Relaxed structures: R-3m Bi2GeTe4(0001) on Pbca HfO2(010)

5 cells of Bi2GeTe4(0001) on 3 of HfO2(010), with [10-10] along [10-1]; the film is strained by +1.0% and −4.1% in the plane and +2.2% along its normal. The learned potential PET-MAD placed the film on the substrate, for up to three pairs of terminations. DFT then relaxed up to 6 Å on each side of the interface, with the rest of the substrate held and the rest of the film rigid, and the same atoms of each slab alone.

The interface (20 Bi, 10 Ge, 48 Hf, 96 O and 40 Te atoms), relaxed in r2SCAN+rVV10:
214
Lattice="5.037 5.2138 0 -10.074 5.2138 0 0 0 60.48" pbc="T T F"
O -2.98 3.417 6.701
O 2.057 3.417 6.701
O -5.501 4.408 6.704
O -0.464 4.408 6.704
O -2.98 8.63 6.701
O -5.501 9.621 6.704
Hf -1.346 2.945 7.709
Hf -8.902 4.876 7.708
Hf -3.865 4.876 7.708
Hf 1.172 4.876 7.708
Hf -6.383 8.159 7.709
Hf -1.346 8.159 7.709
O -0.033 1.41 8.517
O -7.588 6.411 8.516
O -2.551 6.411 8.516
O 2.486 6.411 8.516
O -5.07 6.624 8.517
O -0.033 6.624 8.517
O -7.517 3.921 9.129
O -4.999 3.901 9.13
O -2.48 3.921 9.129
O 0.038 3.9 9.13
O 2.557 3.92 9.129
O -4.999 9.114 9.13
Hf -3.766 2.375 9.965
Hf 1.271 2.375 9.965
Hf -6.284 5.445 9.964
Hf -1.247 5.445 9.964
Hf 3.79 5.445 9.964
Hf -3.766 7.589 9.965
O 0.634 0.657 10.907
O -1.885 1.951 10.909
O -4.403 5.871 10.907
O 0.634 5.871 10.907
O -6.922 7.165 10.909
O -1.885 7.165 10.909
O -4.382 3.249 11.723
O 0.655 3.249 11.723
O -6.901 4.573 11.723
O -1.864 4.573 11.723
O 3.173 4.573 11.723
O -4.382 8.463 11.723
Hf -1.23 2.79 12.664
Hf -8.786 5.031 12.664
Hf -3.749 5.031 12.664
Hf 1.288 5.031 12.664
Hf -6.267 8.004 12.664
Hf -1.23 8.004 12.664
O -0.012 1.242 13.578
O -2.531 1.365 13.578
O -5.049 6.456 13.578
O -0.012 6.456 13.578
O -7.568 6.579 13.578
O -2.531 6.578 13.578
O -2.506 3.849 14.047
O 2.531 3.849 14.047
O -5.025 3.972 14.047
O 0.012 3.972 14.047
O -2.506 9.063 14.047
O -5.025 9.185 14.047
Hf -3.807 2.424 14.961
Hf 1.23 2.424 14.961
Hf -6.325 5.397 14.961
Hf -1.288 5.397 14.961
Hf 3.749 5.397 14.961
Hf -3.807 7.638 14.961
O -0.662 1.962 15.895
O -8.218 5.859 15.895
O -3.181 5.859 15.895
O 1.856 5.859 15.895
O -5.699 7.176 15.895
O -0.662 7.176 15.895
O -3.181 3.252 16.714
O 1.856 3.252 16.714
O -5.699 4.569 16.714
O -0.662 4.569 16.714
O 4.375 4.569 16.714
O -3.181 8.466 16.714
Hf -1.288 2.79 17.648
Hf -8.844 5.031 17.648
Hf -3.807 5.031 17.648
Hf 1.23 5.031 17.648
Hf -6.325 8.004 17.648
Hf -1.288 8.004 17.648
O 0.012 1.365 18.562
O -7.543 6.456 18.562
O -2.506 6.456 18.562
O 2.531 6.456 18.562
O -5.025 6.579 18.562
O 0.012 6.578 18.562
O -5.049 3.849 19.031
O -0.012 3.849 19.031
O -7.568 3.972 19.031
O -2.531 3.972 19.031
O 2.506 3.972 19.031
O -5.049 9.063 19.031
Hf -3.749 2.424 19.944
Hf 1.288 2.424 19.944
Hf -6.267 5.397 19.944
Hf -1.23 5.397 19.944
Hf 3.807 5.397 19.944
Hf -3.749 7.638 19.944
O -1.863 1.963 20.884
O -4.371 5.85 20.876
O -9.417 5.856 20.88
O 0.663 5.855 20.878
O -6.896 7.179 20.879
O -1.847 7.188 20.872
O -4.403 3.261 21.696
O 0.643 3.261 21.695
O -6.91 4.566 21.704
O -1.878 4.553 21.699
O 3.158 4.56 21.692
O -4.39 8.478 21.696
Hf -1.241 2.814 22.642
Hf -8.797 5.004 22.637
Hf -3.769 4.976 22.639
Hf 1.281 4.996 22.639
Hf -6.286 8.047 22.636
Hf -1.237 8.051 22.638
O -2.481 6.54 23.439
O -2.474 1.303 23.503
O 0.051 1.298 23.491
O -7.515 6.533 23.49
O -5.002 6.495 23.461
O 0.043 6.514 23.482
O -5.061 9.239 24.045
O -2.553 3.782 24.061
O 2.49 3.801 24.065
O -5.07 4.014 24.101
O -0.031 4.025 24.058
O -2.543 9.025 24.091
Hf -1.354 5.514 24.84
Hf 1.175 2.313 24.933
Hf 3.723 5.522 24.931
Hf -6.374 5.557 24.911
Hf -3.86 7.507 24.858
Hf -3.843 2.252 24.955
O -3.061 5.949 25.801
O -5.556 7.139 25.816
O -0.537 1.875 25.855
O 2.033 5.929 25.883
O -8.062 6.014 25.889
O -0.488 6.942 25.896
Te 0.955 3.83 28.114
Te -3.104 2.912 28.197
Te -5.095 9.97 28.156
Te -6.108 5.739 28.351
Te -2.139 7.033 28.379
Bi -0.704 2.012 29.835
Bi -6.805 8.299 29.948
Bi 0.278 6.258 29.974
Bi -7.808 4.104 30.146
Bi -3.758 5.19 30.072
Te -5.477 3.312 32.12
Te -1.384 4.366 32.099
Te 2.614 5.423 32.083
Te -8.544 6.53 32.148
Te -4.528 7.51 32.171
Ge -3.138 2.591 33.796
Ge 0.892 3.634 33.796
Ge -6.16 5.719 33.796
Ge -2.131 6.762 33.796
Ge -5.153 9.89 33.796
Te -0.787 1.879 35.466
Te -3.809 5.007 35.466
Te 0.22 6.05 35.466
Te -6.831 8.135 35.466
Te -2.802 9.178 35.466
Bi -5.487 3.255 37.592
Bi -1.457 4.297 37.592
Bi 2.572 5.34 37.592
Bi -8.509 6.383 37.592
Bi -4.48 7.426 37.592
Te -3.137 2.526 39.366
Te 0.892 3.568 39.366
Te -6.159 5.654 39.366
Te -2.13 6.697 39.366
Te -5.152 9.825 39.366
Te -0.782 1.961 42.611
Te -3.804 5.09 42.611
Te 0.225 6.133 42.611
Te -6.827 8.218 42.611
Te -2.797 9.261 42.611
Bi -5.488 3.319 44.391
Bi -1.459 4.362 44.391
Bi 2.571 5.405 44.391
Bi -8.511 6.447 44.391
Bi -4.481 7.49 44.391
Te -3.133 2.61 46.517
Te 0.896 3.653 46.517
Te -6.155 5.738 46.517
Te -2.126 6.781 46.517
Te -5.148 9.909 46.517
Ge -0.787 1.896 48.192
Ge -3.81 5.024 48.192
Ge 0.22 6.067 48.192
Ge -6.832 8.152 48.192
Ge -2.802 9.195 48.192
Te -5.487 3.235 49.847
Te -1.458 4.278 49.847
Te 2.572 5.321 49.847
Te -8.509 6.364 49.847
Te -4.48 7.407 49.847
Bi -3.134 2.49 51.983
Bi 0.896 3.533 51.983
Bi -6.156 5.618 51.983
Bi -2.126 6.661 51.983
Bi -5.149 9.789 51.983
Te -0.787 1.751 53.752
Te -3.809 4.879 53.752
Te 0.22 5.922 53.752
Te -6.831 8.007 53.752
Te -2.802 9.05 53.752

The strained slab of R-3m Bi2GeTe4(0001) alone (20 Bi, 10 Ge and 40 Te atoms), relaxed in r2SCAN+rVV10:
70
Lattice="5.037 5.2138 0 -10.074 5.2138 0 0 0 40.32" pbc="T T F"
Te -3.114 2.755 7.404
Te 0.915 3.798 7.404
Te -6.137 5.884 7.404
Te -2.107 6.927 7.404
Te -5.129 10.054 7.404
Bi -0.772 2.014 9.168
Bi -7.824 4.099 9.168
Bi -3.795 5.142 9.168
Bi 0.235 6.185 9.167
Bi -6.817 8.271 9.168
Te -5.475 3.347 11.296
Te -1.446 4.39 11.295
Te 2.584 5.433 11.295
Te -8.498 6.476 11.296
Te -4.468 7.518 11.295
Ge -3.135 2.592 12.967
Ge 0.895 3.635 12.967
Ge -6.157 5.72 12.967
Ge -2.127 6.763 12.967
Ge -5.149 9.892 12.967
Te -0.783 1.88 14.637
Te -3.806 5.008 14.637
Te 0.224 6.051 14.637
Te -6.828 8.136 14.637
Te -2.798 9.179 14.637
Bi -5.484 3.256 16.763
Bi -1.454 4.299 16.763
Bi 2.576 5.341 16.763
Bi -8.506 6.384 16.763
Bi -4.476 7.427 16.763
Te -3.134 2.527 18.537
Te 0.896 3.57 18.537
Te -6.156 5.655 18.537
Te -2.126 6.698 18.537
Te -5.148 9.826 18.537
Te -0.779 1.963 21.782
Te -3.801 5.091 21.782
Te 0.229 6.134 21.782
Te -6.823 8.219 21.782
Te -2.793 9.262 21.782
Bi -5.485 3.321 23.562
Bi -1.455 4.363 23.562
Bi 2.574 5.406 23.562
Bi -8.507 6.449 23.562
Bi -4.478 7.491 23.562
Te -3.13 2.611 25.689
Te 0.9 3.654 25.689
Te -6.152 5.739 25.689
Te -2.122 6.782 25.689
Te -5.144 9.91 25.689
Ge -0.784 1.897 27.363
Ge -3.806 5.025 27.363
Ge 0.223 6.068 27.363
Ge -6.828 8.153 27.363
Ge -2.799 9.196 27.363
Te -5.484 3.237 29.018
Te -1.454 4.279 29.018
Te 2.576 5.322 29.018
Te -8.506 6.365 29.018
Te -4.476 7.408 29.018
Bi -3.13 2.491 31.154
Bi 0.899 3.534 31.154
Bi -6.152 5.62 31.154
Bi -2.123 6.662 31.154
Bi -5.145 9.791 31.154
Te -0.783 1.752 32.923
Te -3.806 4.88 32.923
Te 0.224 5.923 32.923
Te -6.828 8.008 32.923
Te -2.798 9.051 32.923
